Relaxed structures from a DFT study of these cases:
- a 2-atom Bi cluster on W(110)
- a single Bi adatom on W(110)
- a 3-atom Bi cluster on W(110)
- a 4-atom Bi cluster on W(110)
- a 5-atom Bi cluster on W(110)
- a 6-atom Bi cluster on W(110)

They can include metastable forms and reference structures, such as a clean host or a free molecule. Learned potentials proposed many of the starting structures, and made any amorphous part.

A slab (BiW96), relaxed in r2SCAN+rVV10 with the first 48 atoms held:
97
Lattice="10.9521 -7.7443 0 7.3014 10.3257 0 0 0 25.2" pbc="T T F"
W 7.301 -5.163 2
W 10.039 -5.163 2
W 3.651 -2.581 2
W 6.389 -2.581 2
W 9.127 -2.581 2
W 11.865 -2.581 2
W 0 0 2
W 2.738 0 2
W 5.476 0 2
W 8.214 0 2
W 10.952 0 2
W 13.69 0 2
W 1.825 2.581 2
W 4.563 2.581 2
W 7.301 2.581 2
W 10.039 2.581 2
W 12.778 2.581 2
W 15.516 2.581 2
W 3.651 5.163 2
W 6.389 5.163 2
W 9.127 5.163 2
W 11.865 5.163 2
W 5.476 7.744 2
W 8.214 7.744 2
W 9.127 -6.454 4.236
W 5.476 -3.872 4.236
W 8.214 -3.872 4.236
W 10.952 -3.872 4.236
W 1.825 -1.291 4.236
W 4.563 -1.291 4.236
W 7.301 -1.291 4.236
W 10.039 -1.291 4.236
W 12.778 -1.291 4.236
W 0.913 1.291 4.236
W 3.651 1.291 4.236
W 6.389 1.291 4.236
W 9.127 1.291 4.236
W 11.865 1.291 4.236
W 14.603 1.291 4.236
W 2.738 3.872 4.236
W 5.476 3.872 4.236
W 8.214 3.872 4.236
W 10.952 3.872 4.236
W 13.69 3.872 4.236
W 4.563 6.454 4.236
W 7.301 6.454 4.236
W 10.039 6.454 4.236
W 6.389 9.035 4.236
W 7.301 -5.163 6.478
W 10.041 -5.169 6.48
W 3.647 -2.579 6.478
W 6.383 -2.582 6.48
W 9.119 -2.593 6.459
W 11.86 -2.579 6.488
W 14.597 -2.577 6.486
W 0.004 -0.003 6.478
W 2.739 0.001 6.48
W 5.477 0.002 6.478
W 8.218 -0.004 6.49
W 10.953 0 6.489
W 13.686 0.004 6.489
W 1.827 2.583 6.479
W 4.565 2.583 6.484
W 7.307 2.577 6.485
W 10.044 2.579 6.49
W 12.786 2.593 6.459
W 15.522 2.582 6.48
W 6.387 5.161 6.484
W 9.125 5.161 6.478
W 11.863 5.169 6.48
W 5.475 7.742 6.479
W 8.213 7.743 6.48
W 9.133 -6.458 8.641
W 5.47 -3.868 8.641
W 8.215 -3.871 8.625
W 10.957 -3.883 8.639
W 13.682 -3.864 8.641
W 1.826 -1.291 8.643
W 4.557 -1.285 8.639
W 7.29 -1.29 8.639
W 15.505 -1.286 8.641
W 0.92 1.286 8.639
W 3.651 1.291 8.642
W 6.399 1.286 8.641
W 14.615 1.29 8.639
W 5.476 3.872 8.643
W 8.222 3.864 8.64
W 10.947 3.883 8.639
W 13.689 3.871 8.625
W 7.301 6.453 8.642
W 10.032 6.458 8.639
W 6.395 9.03 8.639
W 9.991 -1.36 8.659
W 12.777 -1.29 8.7
W 9.129 1.289 8.7
W 11.914 1.36 8.66
Bi 10.967 -0.01 10.918

A slab (BiW96), relaxed in RPBE with the first 48 atoms held:
97
Lattice="11.0765 -7.8323 0 7.3843 10.443 0 0 0 25.4863" pbc="T T F"
W 7.384 -5.222 2.023
W 10.153 -5.222 2.023
W 3.692 -2.61 2.023
W 6.462 -2.61 2.023
W 9.231 -2.61 2.023
W 12 -2.61 2.023
W 0 0 2.023
W 2.769 0 2.023
W 5.538 0 2.023
W 8.307 0 2.023
W 11.076 0 2.023
W 13.846 0 2.023
W 1.846 2.61 2.023
W 4.615 2.61 2.023
W 7.384 2.61 2.023
W 10.153 2.61 2.023
W 12.923 2.61 2.023
W 15.692 2.61 2.023
W 3.693 5.222 2.023
W 6.462 5.222 2.023
W 9.231 5.222 2.023
W 12 5.222 2.023
W 5.538 7.832 2.023
W 8.307 7.832 2.023
W 9.231 -6.527 4.284
W 5.538 -3.916 4.284
W 8.307 -3.916 4.284
W 11.076 -3.916 4.284
W 1.846 -1.306 4.284
W 4.615 -1.306 4.284
W 7.384 -1.306 4.284
W 10.153 -1.306 4.284
W 12.923 -1.306 4.284
W 0.923 1.306 4.284
W 3.692 1.306 4.284
W 6.462 1.306 4.284
W 9.231 1.306 4.284
W 12 1.306 4.284
W 14.769 1.306 4.284
W 2.769 3.916 4.284
W 5.538 3.916 4.284
W 8.307 3.916 4.284
W 11.076 3.916 4.284
W 13.846 3.916 4.284
W 4.615 6.527 4.284
W 7.384 6.527 4.284
W 10.153 6.527 4.284
W 6.462 9.138 4.284
W 7.384 -5.221 6.549
W 9.222 -2.622 6.529
W 12.931 2.622 6.529
W 10.155 -5.227 6.552
W 3.688 -2.608 6.55
W 6.455 -2.611 6.552
W 11.994 -2.608 6.562
W 14.762 -2.606 6.559
W 0.004 -0.002 6.55
W 2.77 0.001 6.552
W 5.54 0.003 6.551
W 8.312 -0.005 6.562
W 11.077 0 6.563
W 13.841 0.005 6.562
W 1.848 2.613 6.551
W 4.617 2.613 6.557
W 7.391 2.606 6.559
W 10.159 2.608 6.562
W 15.697 2.611 6.552
W 6.46 5.219 6.556
W 9.228 5.219 6.551
W 11.998 5.227 6.552
W 5.537 7.83 6.551
W 8.306 7.831 6.552
W 9.236 -6.531 8.73
W 5.533 -3.912 8.73
W 8.309 -3.914 8.716
W 11.08 -3.928 8.73
W 13.837 -3.907 8.732
W 1.846 -1.305 8.733
W 4.609 -1.3 8.73
W 7.372 -1.307 8.73
W 15.68 -1.3 8.732
W 0.93 1.301 8.73
W 3.692 1.306 8.731
W 6.473 1.3 8.732
W 14.781 1.306 8.73
W 5.538 3.916 8.734
W 8.317 3.907 8.732
W 11.074 3.928 8.73
W 13.844 3.914 8.716
W 7.384 6.527 8.731
W 10.147 6.532 8.73
W 6.468 9.133 8.73
W 10.104 -1.375 8.753
W 12.922 -1.305 8.794
W 9.231 1.305 8.793
W 12.048 1.375 8.753
Bi 11.076 0 11.055

A slab (BiW96), relaxed in PBEsol with the first 48 atoms held:
97
Lattice="10.9275 -7.7269 0 7.285 10.3025 0 0 0 25.1433" pbc="T T F"
W 7.285 -5.151 1.995
W 10.017 -5.151 1.995
W 3.643 -2.575 1.995
W 6.375 -2.575 1.995
W 9.106 -2.575 1.995
W 11.838 -2.575 1.995
W 0 0 1.995
W 2.732 0 1.995
W 5.464 0 1.995
W 8.195 0 1.995
W 10.927 0 1.995
W 13.659 0 1.995
W 1.821 2.575 1.995
W 4.553 2.575 1.995
W 7.285 2.575 1.995
W 10.017 2.575 1.995
W 12.749 2.575 1.995
W 15.481 2.575 1.995
W 3.643 5.151 1.995
W 6.375 5.151 1.995
W 9.106 5.151 1.995
W 11.838 5.151 1.995
W 5.464 7.727 1.995
W 8.195 7.727 1.995
W 9.106 -6.439 4.227
W 5.464 -3.863 4.227
W 8.195 -3.863 4.227
W 10.927 -3.863 4.227
W 1.821 -1.288 4.227
W 4.553 -1.288 4.227
W 7.285 -1.288 4.227
W 10.017 -1.288 4.227
W 12.749 -1.288 4.227
W 0.911 1.288 4.227
W 3.643 1.288 4.227
W 6.375 1.288 4.227
W 9.106 1.288 4.227
W 11.838 1.288 4.227
W 14.57 1.288 4.227
W 2.732 3.863 4.227
W 5.464 3.863 4.227
W 8.195 3.863 4.227
W 10.927 3.863 4.227
W 13.659 3.863 4.227
W 4.553 6.439 4.227
W 7.285 6.44 4.227
W 10.017 6.44 4.227
W 6.375 9.015 4.227
W 9.098 -2.588 6.437
W 12.757 2.588 6.437
W 7.285 -5.151 6.458
W 10.018 -5.156 6.46
W 3.639 -2.573 6.458
W 6.369 -2.576 6.46
W 11.833 -2.574 6.469
W 14.563 -2.571 6.467
W 0.004 -0.002 6.458
W 2.733 0.001 6.459
W 5.465 0.003 6.459
W 8.199 -0.004 6.469
W 10.928 0 6.468
W 13.656 0.004 6.47
W 1.824 2.578 6.458
W 4.555 2.578 6.464
W 7.292 2.571 6.467
W 10.022 2.574 6.469
W 15.485 2.576 6.46
W 6.373 5.149 6.464
W 9.104 5.149 6.458
W 11.836 5.156 6.46
W 5.462 7.724 6.459
W 8.194 7.726 6.459
W 9.112 -6.443 8.612
W 5.458 -3.86 8.612
W 8.197 -3.862 8.6
W 10.931 -3.877 8.613
W 13.651 -3.855 8.615
W 9.967 -1.358 8.626
W 1.821 -1.288 8.615
W 4.547 -1.283 8.611
W 7.271 -1.289 8.613
W 15.47 -1.283 8.615
W 0.917 1.284 8.611
W 3.643 1.288 8.613
W 6.385 1.283 8.615
W 14.584 1.289 8.613
W 11.887 1.358 8.626
W 5.464 3.863 8.616
W 8.204 3.855 8.615
W 10.924 3.877 8.613
W 13.658 3.862 8.6
W 7.285 6.439 8.613
W 10.01 6.444 8.611
W 6.38 9.01 8.611
W 12.746 -1.286 8.674
W 9.109 1.286 8.673
Bi 10.929 -0.001 10.881

A slab (Bi2W96), relaxed in r2SCAN+rVV10 with the first 48 atoms held:
98
Lattice="10.9521 -7.7443 0 7.3014 10.3257 0 0 0 25.2" pbc="T T F"
W 7.301 -5.163 2
W 10.039 -5.163 2
W 3.651 -2.581 2
W 6.389 -2.581 2
W 9.127 -2.581 2
W 11.865 -2.581 2
W 0 0 2
W 2.738 0 2
W 5.476 0 2
W 8.214 0 2
W 10.952 0 2
W 13.69 0 2
W 1.825 2.581 2
W 4.563 2.581 2
W 7.301 2.581 2
W 10.039 2.581 2
W 12.778 2.581 2
W 15.516 2.581 2
W 3.651 5.163 2
W 6.389 5.163 2
W 9.127 5.163 2
W 11.865 5.163 2
W 5.476 7.744 2
W 8.214 7.744 2
W 9.127 -6.454 4.236
W 5.476 -3.872 4.236
W 8.214 -3.872 4.236
W 10.952 -3.872 4.236
W 1.825 -1.291 4.236
W 4.563 -1.291 4.236
W 7.301 -1.291 4.236
W 10.039 -1.291 4.236
W 12.778 -1.291 4.236
W 0.913 1.291 4.236
W 3.651 1.291 4.236
W 6.389 1.291 4.236
W 9.127 1.291 4.236
W 11.865 1.291 4.236
W 14.603 1.291 4.236
W 2.738 3.872 4.236
W 5.476 3.872 4.236
W 8.214 3.872 4.236
W 10.952 3.872 4.236
W 13.69 3.872 4.236
W 4.563 6.454 4.236
W 7.301 6.454 4.236
W 10.039 6.454 4.236
W 6.389 9.035 4.236
W 7.305 -5.165 6.477
W 10.042 -5.167 6.477
W 12.775 -5.159 6.478
W 3.66 -2.564 6.453
W 6.394 -2.583 6.475
W 9.131 -2.589 6.478
W 11.866 -2.579 6.478
W 14.603 -2.578 6.48
W 2.734 0.007 6.478
W 5.47 0.001 6.475
W 8.204 -0.018 6.453
W 10.947 0.004 6.487
W 13.686 0.005 6.486
W 4.56 2.583 6.478
W 7.301 2.567 6.473
W 10.039 2.59 6.499
W 12.769 2.589 6.495
W 15.515 2.578 6.48
W 6.397 5.155 6.495
W 9.127 5.154 6.499
W 11.865 5.177 6.473
W 5.48 7.739 6.486
W 8.219 7.741 6.487
W 7.3 10.324 6.478
W 9.133 -6.457 8.638
W 11.859 -6.455 8.642
W 5.495 -3.871 8.627
W 8.228 -3.877 8.641
W 10.958 -3.871 8.642
W 13.684 -3.869 8.638
W 1.813 -1.28 8.643
W 4.555 -1.294 8.623
W 7.31 -1.288 8.623
W 10.052 -1.301 8.643
W 12.768 -1.278 8.643
W 9.072 1.229 8.646
W 3.637 1.295 8.641
W 6.37 1.289 8.628
W 14.599 1.297 8.643
W 5.471 3.867 8.641
W 13.696 3.877 8.641
W 4.568 6.447 8.643
W 10.094 6.516 8.646
W 6.398 9.023 8.643
W 11.878 1.299 8.689
W 8.168 3.805 8.72
W 10.998 3.939 8.72
W 7.288 6.446 8.689
Bi 10.098 2.34 10.989
Bi 9.068 5.405 10.989

A slab (Bi2W96), relaxed in RPBE with the first 48 atoms held:
98
Lattice="11.0765 -7.8323 0 7.3843 10.443 0 0 0 25.4863" pbc="T T F"
W 7.384 -5.222 2.023
W 10.153 -5.222 2.023
W 3.692 -2.61 2.023
W 6.462 -2.61 2.023
W 9.231 -2.61 2.023
W 12 -2.61 2.023
W 0 0 2.023
W 2.769 0 2.023
W 5.538 0 2.023
W 8.307 0 2.023
W 11.076 0 2.023
W 13.846 0 2.023
W 1.846 2.61 2.023
W 4.615 2.61 2.023
W 7.384 2.61 2.023
W 10.153 2.61 2.023
W 12.923 2.61 2.023
W 15.692 2.61 2.023
W 3.693 5.222 2.023
W 6.462 5.222 2.023
W 9.231 5.222 2.023
W 12 5.222 2.023
W 5.538 7.832 2.023
W 8.307 7.832 2.023
W 9.231 -6.527 4.284
W 5.538 -3.916 4.284
W 8.307 -3.916 4.284
W 11.076 -3.916 4.284
W 1.846 -1.306 4.284
W 4.615 -1.306 4.284
W 7.384 -1.306 4.284
W 10.153 -1.306 4.284
W 12.923 -1.306 4.284
W 0.923 1.306 4.284
W 3.692 1.306 4.284
W 6.462 1.306 4.284
W 9.231 1.306 4.284
W 12 1.306 4.284
W 14.769 1.306 4.284
W 2.769 3.916 4.284
W 5.538 3.916 4.284
W 8.307 3.916 4.284
W 11.076 3.916 4.284
W 13.846 3.916 4.284
W 4.615 6.527 4.284
W 7.384 6.527 4.284
W 10.153 6.527 4.284
W 6.462 9.138 4.284
W 7.387 -5.223 6.549
W 10.156 -5.225 6.549
W 12.921 -5.218 6.55
W 3.702 -2.593 6.523
W 6.467 -2.613 6.548
W 9.234 -2.618 6.55
W 12.001 -2.608 6.55
W 2.765 0.007 6.55
W 5.532 0.002 6.548
W 8.297 -0.018 6.523
W 4.612 2.613 6.549
W 7.385 2.595 6.544
W 11.999 5.237 6.544
W 14.769 -2.607 6.552
W 11.071 0.005 6.561
W 13.841 0.006 6.559
W 10.153 2.62 6.573
W 12.913 2.62 6.568
W 15.691 2.607 6.552
W 6.471 5.212 6.568
W 9.231 5.212 6.573
W 5.543 7.826 6.559
W 8.313 7.828 6.561
W 7.383 10.44 6.55
W 9.237 -6.53 8.728
W 11.994 -6.528 8.732
W 5.556 -3.916 8.718
W 8.32 -3.921 8.731
W 11.082 -3.915 8.732
W 13.839 -3.913 8.728
W 1.836 -1.294 8.734
W 4.607 -1.309 8.712
W 7.392 -1.302 8.712
W 10.164 -1.317 8.734
W 12.912 -1.292 8.734
W 9.175 1.244 8.739
W 3.679 1.31 8.731
W 6.443 1.305 8.718
W 14.764 1.312 8.734
W 5.532 3.91 8.732
W 13.851 3.923 8.732
W 4.62 6.52 8.734
W 10.209 6.588 8.739
W 6.472 9.125 8.734
W 12.014 1.313 8.782
W 8.26 3.849 8.815
W 11.124 3.984 8.815
W 7.369 6.519 8.782
Bi 10.211 2.357 11.125
Bi 9.172 5.475 11.126

A slab (Bi2W96), relaxed in PBEsol with the first 48 atoms held:
98
Lattice="10.9275 -7.7269 0 7.285 10.3025 0 0 0 25.1433" pbc="T T F"
W 7.285 -5.151 1.995
W 10.017 -5.151 1.995
W 3.643 -2.575 1.995
W 6.375 -2.575 1.995
W 9.106 -2.575 1.995
W 11.838 -2.575 1.995
W 0 0 1.995
W 2.732 0 1.995
W 5.464 0 1.995
W 8.195 0 1.995
W 10.927 0 1.995
W 13.659 0 1.995
W 1.821 2.575 1.995
W 4.553 2.575 1.995
W 7.285 2.575 1.995
W 10.017 2.575 1.995
W 12.749 2.575 1.995
W 15.481 2.575 1.995
W 3.643 5.151 1.995
W 6.375 5.151 1.995
W 9.106 5.151 1.995
W 11.838 5.151 1.995
W 5.464 7.727 1.995
W 8.195 7.727 1.995
W 9.106 -6.439 4.227
W 5.464 -3.863 4.227
W 8.195 -3.863 4.227
W 10.927 -3.863 4.227
W 1.821 -1.288 4.227
W 4.553 -1.288 4.227
W 7.285 -1.288 4.227
W 10.017 -1.288 4.227
W 12.749 -1.288 4.227
W 0.911 1.288 4.227
W 3.643 1.288 4.227
W 6.375 1.288 4.227
W 9.106 1.288 4.227
W 11.838 1.288 4.227
W 14.57 1.288 4.227
W 2.732 3.863 4.227
W 5.464 3.863 4.227
W 8.195 3.863 4.227
W 10.927 3.863 4.227
W 13.659 3.863 4.227
W 4.553 6.439 4.227
W 7.285 6.44 4.227
W 10.017 6.44 4.227
W 6.375 9.015 4.227
W 3.652 -2.558 6.433
W 8.186 -0.018 6.433
W 7.289 -5.153 6.458
W 10.02 -5.155 6.458
W 12.746 -5.147 6.458
W 6.38 -2.577 6.456
W 9.11 -2.583 6.458
W 11.839 -2.573 6.458
W 14.57 -2.573 6.461
W 2.728 0.007 6.458
W 5.458 0.001 6.456
W 10.923 0.004 6.468
W 13.655 0.005 6.467
W 4.55 2.578 6.458
W 7.285 2.562 6.454
W 10.017 2.585 6.479
W 12.74 2.584 6.475
W 15.48 2.573 6.461
W 6.383 5.143 6.475
W 9.106 5.143 6.479
W 11.838 5.166 6.454
W 5.468 7.722 6.467
W 8.2 7.723 6.468
W 7.284 10.3 6.458
W 9.112 -6.442 8.612
W 11.832 -6.44 8.616
W 5.482 -3.862 8.601
W 8.209 -3.868 8.615
W 10.933 -3.862 8.616
W 13.653 -3.86 8.612
W 1.808 -1.277 8.617
W 4.545 -1.291 8.597
W 7.293 -1.285 8.597
W 10.03 -1.298 8.617
W 12.739 -1.275 8.617
W 9.051 1.226 8.62
W 3.629 1.293 8.615
W 6.356 1.287 8.601
W 14.566 1.295 8.617
W 5.458 3.858 8.614
W 13.665 3.868 8.614
W 4.557 6.433 8.617
W 10.072 6.501 8.62
W 6.384 9.002 8.617
W 11.852 1.296 8.663
W 8.15 3.797 8.693
W 10.973 3.93 8.693
W 7.271 6.431 8.663
Bi 10.075 2.335 10.958
Bi 9.048 5.393 10.958

A slab (Bi3W96), relaxed in r2SCAN+rVV10 with the first 48 atoms held:
99
Lattice="10.9521 -7.7443 0 7.3014 10.3257 0 0 0 25.2" pbc="T T F"
W 7.301 -5.163 2
W 10.039 -5.163 2
W 3.651 -2.581 2
W 6.389 -2.581 2
W 9.127 -2.581 2
W 11.865 -2.581 2
W 0 0 2
W 2.738 0 2
W 5.476 0 2
W 8.214 0 2
W 10.952 0 2
W 13.69 0 2
W 1.825 2.581 2
W 4.563 2.581 2
W 7.301 2.581 2
W 10.039 2.581 2
W 12.778 2.581 2
W 15.516 2.581 2
W 3.651 5.163 2
W 6.389 5.163 2
W 9.127 5.163 2
W 11.865 5.163 2
W 5.476 7.744 2
W 8.214 7.744 2
W 9.127 -6.454 4.236
W 5.476 -3.872 4.236
W 8.214 -3.872 4.236
W 10.952 -3.872 4.236
W 1.825 -1.291 4.236
W 4.563 -1.291 4.236
W 7.301 -1.291 4.236
W 10.039 -1.291 4.236
W 12.778 -1.291 4.236
W 0.913 1.291 4.236
W 3.651 1.291 4.236
W 6.389 1.291 4.236
W 9.127 1.291 4.236
W 11.865 1.291 4.236
W 14.603 1.291 4.236
W 2.738 3.872 4.236
W 5.476 3.872 4.236
W 8.214 3.872 4.236
W 10.952 3.872 4.236
W 13.69 3.872 4.236
W 4.563 6.454 4.236
W 7.301 6.454 4.236
W 10.039 6.454 4.236
W 6.389 9.035 4.236
W 8.2 -0.02 6.447
W 7.312 -5.151 6.452
W 10.046 -5.165 6.477
W 3.658 -2.567 6.452
W 6.391 -2.579 6.472
W 9.133 -2.588 6.474
W 11.866 -2.584 6.477
W 2.734 0.005 6.477
W 5.468 0.004 6.473
W 10.94 -0.003 6.471
W 13.682 0.006 6.493
W 1.826 2.582 6.474
W 4.561 2.582 6.477
W 7.303 2.569 6.471
W 10.047 2.592 6.501
W 12.768 2.582 6.501
W 15.511 2.583 6.488
W 3.652 5.165 6.474
W 6.397 5.157 6.493
W 9.13 5.154 6.501
W 11.87 5.171 6.485
W 5.475 7.742 6.485
W 8.217 7.741 6.488
W 7.299 10.322 6.475
W 9.138 -6.461 8.642
W 5.489 -3.853 8.626
W 8.222 -3.882 8.622
W 10.96 -3.879 8.644
W 1.815 -1.283 8.642
W 4.551 -1.286 8.622
W 7.308 -1.281 8.62
W 10.052 -1.304 8.63
W 12.774 -1.296 8.639
W 9.085 1.231 8.634
W 0.909 1.285 8.637
W 3.641 1.296 8.644
W 6.372 1.298 8.63
W 2.738 3.872 8.634
W 5.473 3.867 8.639
W 13.721 3.947 8.649
W 4.56 6.449 8.641
W 10.099 6.507 8.65
W 6.383 9.027 8.641
W 11.828 1.234 8.711
W 14.605 1.274 8.69
W 8.173 3.819 8.711
W 7.285 6.45 8.69
W 10.992 3.928 8.766
Bi 13.069 2.595 10.997
Bi 9.042 5.442 10.997
Bi 9.836 2.295 11.069

A slab (Bi3W96), relaxed in r2SCAN+rVV10 with the first 48 atoms held:
99
Lattice="10.9521 -7.7443 0 7.3014 10.3257 0 0 0 25.2" pbc="T T F"
W 7.301 -5.163 2
W 10.039 -5.163 2
W 3.651 -2.581 2
W 6.389 -2.581 2
W 9.127 -2.581 2
W 11.865 -2.581 2
W 0 0 2
W 2.738 0 2
W 5.476 0 2
W 8.214 0 2
W 10.952 0 2
W 13.69 0 2
W 1.825 2.581 2
W 4.563 2.581 2
W 7.301 2.581 2
W 10.039 2.581 2
W 12.778 2.581 2
W 15.516 2.581 2
W 3.651 5.163 2
W 6.389 5.163 2
W 9.127 5.163 2
W 11.865 5.163 2
W 5.476 7.744 2
W 8.214 7.744 2
W 9.127 -6.454 4.236
W 5.476 -3.872 4.236
W 8.214 -3.872 4.236
W 10.952 -3.872 4.236
W 1.825 -1.291 4.236
W 4.563 -1.291 4.236
W 7.301 -1.291 4.236
W 10.039 -1.291 4.236
W 12.778 -1.291 4.236
W 0.913 1.291 4.236
W 3.651 1.291 4.236
W 6.389 1.291 4.236
W 9.127 1.291 4.236
W 11.865 1.291 4.236
W 14.603 1.291 4.236
W 2.738 3.872 4.236
W 5.476 3.872 4.236
W 8.214 3.872 4.236
W 10.952 3.872 4.236
W 13.69 3.872 4.236
W 4.563 6.454 4.236
W 7.301 6.454 4.236
W 10.039 6.454 4.236
W 6.389 9.035 4.236
W 10.948 -7.739 6.474
W 7.308 -5.165 6.474
W 10.041 -5.16 6.482
W 6.389 -2.583 6.482
W 9.122 -2.575 6.483
W 11.865 -2.581 6.486
W 2.737 0.001 6.483
W 5.472 -0.007 6.476
W 8.206 0.006 6.501
W 10.944 0.002 6.483
W 13.688 -0.003 6.482
W 16.422 0.002 6.474
W 1.833 2.579 6.483
W 4.572 2.575 6.501
W 7.306 2.588 6.476
W 10.041 2.581 6.482
W 12.781 2.576 6.474
W 15.516 2.581 6.479
W 3.655 5.156 6.483
W 6.388 5.164 6.483
W 9.135 5.174 6.459
W 11.872 5.157 6.475
W 8.206 7.75 6.475
W 10.944 7.733 6.459
W 8.213 -3.872 8.642
W 10.952 -3.872 8.64
W 4.525 -1.344 8.641
W 10.023 -1.279 8.647
W 12.778 -1.29 8.641
W 0.913 1.29 8.642
W 11.864 1.291 8.642
W 14.604 1.293 8.642
W 17.331 1.298 8.639
W 2.756 3.86 8.646
W 8.252 3.926 8.641
W 10.973 3.867 8.63
W 13.7 3.865 8.639
W 16.427 3.87 8.642
W 12.79 6.435 8.63
W 4.564 6.454 8.642
W 7.289 6.472 8.631
W 10.039 6.454 8.608
W 9.105 9.041 8.631
W 7.311 -1.308 8.69
W 3.632 1.292 8.69
W 6.389 1.29 8.677
W 9.146 1.288 8.69
W 5.468 3.89 8.69
Bi 5.311 -0.249 10.999
Bi 7.477 2.823 10.999
Bi 6.309 1.347 13.198

A slab (Bi3W96), relaxed in RPBE with the first 48 atoms held:
99
Lattice="11.0765 -7.8323 0 7.3843 10.443 0 0 0 25.4863" pbc="T T F"
W 7.384 -5.222 2.023
W 10.153 -5.222 2.023
W 3.692 -2.61 2.023
W 6.462 -2.61 2.023
W 9.231 -2.61 2.023
W 12 -2.61 2.023
W 0 0 2.023
W 2.769 0 2.023
W 5.538 0 2.023
W 8.307 0 2.023
W 11.076 0 2.023
W 13.846 0 2.023
W 1.846 2.61 2.023
W 4.615 2.61 2.023
W 7.384 2.61 2.023
W 10.153 2.61 2.023
W 12.923 2.61 2.023
W 15.692 2.61 2.023
W 3.693 5.222 2.023
W 6.462 5.222 2.023
W 9.231 5.222 2.023
W 12 5.222 2.023
W 5.538 7.832 2.023
W 8.307 7.832 2.023
W 9.231 -6.527 4.284
W 5.538 -3.916 4.284
W 8.307 -3.916 4.284
W 11.076 -3.916 4.284
W 1.846 -1.306 4.284
W 4.615 -1.306 4.284
W 7.384 -1.306 4.284
W 10.153 -1.306 4.284
W 12.923 -1.306 4.284
W 0.923 1.306 4.284
W 3.692 1.306 4.284
W 6.462 1.306 4.284
W 9.231 1.306 4.284
W 12 1.306 4.284
W 14.769 1.306 4.284
W 2.769 3.916 4.284
W 5.538 3.916 4.284
W 8.307 3.916 4.284
W 11.076 3.916 4.284
W 13.846 3.916 4.284
W 4.615 6.527 4.284
W 7.384 6.527 4.284
W 10.153 6.527 4.284
W 6.462 9.138 4.284
W 7.395 -5.21 6.523
W 10.16 -5.224 6.549
W 3.7 -2.597 6.523
W 6.463 -2.608 6.544
W 9.237 -2.617 6.546
W 12.001 -2.613 6.549
W 2.765 0.005 6.549
W 5.53 0.004 6.546
W 8.293 -0.02 6.518
W 11.063 -0.002 6.544
W 1.847 2.612 6.547
W 4.613 2.611 6.549
W 7.387 2.597 6.544
W 3.694 5.224 6.547
W 7.381 10.439 6.548
W 13.835 0.007 6.567
W 10.162 2.622 6.575
W 12.911 2.612 6.576
W 15.686 2.614 6.562
W 6.471 5.214 6.567
W 9.235 5.211 6.576
W 12.005 5.23 6.559
W 5.537 7.83 6.56
W 8.312 7.828 6.562
W 9.242 -6.533 8.732
W 5.552 -3.896 8.718
W 8.315 -3.926 8.712
W 11.085 -3.923 8.734
W 1.837 -1.297 8.732
W 4.604 -1.301 8.713
W 7.391 -1.297 8.709
W 10.165 -1.318 8.721
W 12.917 -1.311 8.731
W 9.189 1.247 8.729
W 0.919 1.3 8.729
W 3.683 1.311 8.734
W 6.446 1.312 8.721
W 2.769 3.916 8.726
W 5.535 3.909 8.731
W 13.875 3.991 8.745
W 4.612 6.522 8.733
W 10.214 6.58 8.745
W 6.456 9.13 8.734
W 11.964 1.248 8.807
W 14.773 1.287 8.782
W 8.265 3.863 8.807
W 7.366 6.525 8.782
W 11.117 3.973 8.863
Bi 13.229 2.621 11.136
Bi 9.138 5.514 11.136
Bi 9.943 2.314 11.207

A slab (Bi3W96), relaxed in PBEsol with the first 48 atoms held:
99
Lattice="10.9275 -7.7269 0 7.285 10.3025 0 0 0 25.1433" pbc="T T F"
W 7.285 -5.151 1.995
W 10.017 -5.151 1.995
W 3.643 -2.575 1.995
W 6.375 -2.575 1.995
W 9.106 -2.575 1.995
W 11.838 -2.575 1.995
W 0 0 1.995
W 2.732 0 1.995
W 5.464 0 1.995
W 8.195 0 1.995
W 10.927 0 1.995
W 13.659 0 1.995
W 1.821 2.575 1.995
W 4.553 2.575 1.995
W 7.285 2.575 1.995
W 10.017 2.575 1.995
W 12.749 2.575 1.995
W 15.481 2.575 1.995
W 3.643 5.151 1.995
W 6.375 5.151 1.995
W 9.106 5.151 1.995
W 11.838 5.151 1.995
W 5.464 7.727 1.995
W 8.195 7.727 1.995
W 9.106 -6.439 4.227
W 5.464 -3.863 4.227
W 8.195 -3.863 4.227
W 10.927 -3.863 4.227
W 1.821 -1.288 4.227
W 4.553 -1.288 4.227
W 7.285 -1.288 4.227
W 10.017 -1.288 4.227
W 12.749 -1.288 4.227
W 0.911 1.288 4.227
W 3.643 1.288 4.227
W 6.375 1.288 4.227
W 9.106 1.288 4.227
W 11.838 1.288 4.227
W 14.57 1.288 4.227
W 2.732 3.863 4.227
W 5.464 3.863 4.227
W 8.195 3.863 4.227
W 10.927 3.863 4.227
W 13.659 3.863 4.227
W 4.553 6.439 4.227
W 7.285 6.44 4.227
W 10.017 6.44 4.227
W 6.375 9.015 4.227
W 7.295 -5.139 6.432
W 3.65 -2.562 6.432
W 8.182 -0.02 6.427
W 10.022 -5.154 6.458
W 6.376 -2.573 6.454
W 9.113 -2.582 6.456
W 11.84 -2.577 6.458
W 2.728 0.004 6.458
W 5.456 0.004 6.456
W 10.914 -0.003 6.451
W 13.65 0.006 6.476
W 1.822 2.577 6.455
W 4.551 2.577 6.458
W 7.287 2.562 6.451
W 10.025 2.587 6.481
W 12.739 2.577 6.482
W 15.476 2.578 6.47
W 6.383 5.144 6.476
W 9.111 5.142 6.482
W 3.645 5.154 6.456
W 11.844 5.16 6.467
W 5.462 7.725 6.47
W 8.199 7.723 6.47
W 7.282 10.298 6.457
W 9.118 -6.444 8.616
W 8.203 -3.872 8.597
W 10.935 -3.87 8.616
W 5.478 -3.843 8.604
W 1.812 -1.278 8.616
W 4.543 -1.284 8.597
W 7.291 -1.279 8.593
W 10.03 -1.302 8.606
W 12.745 -1.295 8.616
W 9.063 1.227 8.606
W 0.907 1.283 8.61
W 3.634 1.293 8.616
W 6.357 1.295 8.606
W 2.731 3.862 8.608
W 5.458 3.857 8.616
W 13.69 3.938 8.621
W 4.55 6.434 8.619
W 10.077 6.493 8.621
W 6.37 9.009 8.619
W 11.802 1.229 8.679
W 14.575 1.271 8.664
W 8.152 3.81 8.679
W 10.966 3.917 8.736
W 7.268 6.439 8.664
Bi 9.822 2.3 11.034
Bi 13.034 2.579 10.962
Bi 9.013 5.422 10.962
